Relaxed surfaces of NbTi3C4 (Pm-3m)

Miller indices refer to the conventional cell with roughly a = 4.4 Å. A slab's termination, or an adsorbate's site, needn't be the most stable one. Unless it was free, the lattice is the bulk crystal's, which may come from another functional.

A (100) slab (12 C, 3 Nb and 9 Ti atoms), relaxed in r2SCAN with the first 8 atoms held:
24
Lattice="4.3713 0 0 0 4.3713 0 0 0 25.7084" pbc="T T F"
Nb 0 0 11.761
C 2.186 0 11.761
C 0 2.186 11.761
Ti 2.186 2.186 11.761
C 0 0 13.947
Ti 2.186 0 13.947
Ti 0 2.186 13.947
C 2.186 2.186 13.947
C 2.186 0 7.363
C 0 2.186 7.363
Nb 0 0 7.495
Ti 2.186 2.186 7.506
C 0 0 9.534
Ti 2.186 0 9.619
Ti 0 2.186 9.619
C 2.186 2.186 9.562
Nb 0 0 16.105
C 2.186 0 16.15
C 0 2.186 16.15
Ti 2.186 2.186 16.106
Ti 2.186 0 18.228
Ti 0 2.186 18.228
C 0 0 18.334
C 2.186 2.186 18.315
